Relaxed crystal structures

BiGaO3 (P4mm), no spin, relaxed in r2SCAN:
{"group": "P4mm", "cell": {"a": 3.675, "c": 4.746}, "sites": [["Bi", "1a", 0, 0, 0], ["Ga", "1b", 0.5, 0.5, 0.5607], ["O", "1b", 0.5, 0.5, 0.1781], ["O", "2c", 0.5, 0, 0.7053]]}

NaVO3 (P4mm), relaxed in r2SCAN:
{"group": "P4mm", "cell": {"a": 3.572, "c": 4.542}, "sites": [["Na", "1a", 0, 0, 0], ["V", "1b", 0.5, 0.5, 0.5405], ["O", "1b", 0.5, 0.5, 0.1804], ["O", "2c", 0.5, 0, 0.6422]]}

CsNbO3 (P4mm), relaxed in r2SCAN:
{"group": "P4mm", "cell": {"a": 3.832, "c": 6.149}, "sites": [["Cs", "1a", 0, 0, 0], ["Nb", "1b", 0.5, 0.5, 0.5133], ["O", "1b", 0.5, 0.5, 0.2242], ["O", "2c", 0.5, 0, 0.5974]]}

InTaO3 (P4mm), relaxed in PBE:
{"group": "P4mm", "cell": {"a": 3.843, "c": 5.659}, "sites": [["In", "1a", 0, 0, 0], ["Ta", "1b", 0.5, 0.5, 0.5368], ["O", "1b", 0.5, 0.5, 0.2199], ["O", "2c", 0.5, 0, 0.6305]]}
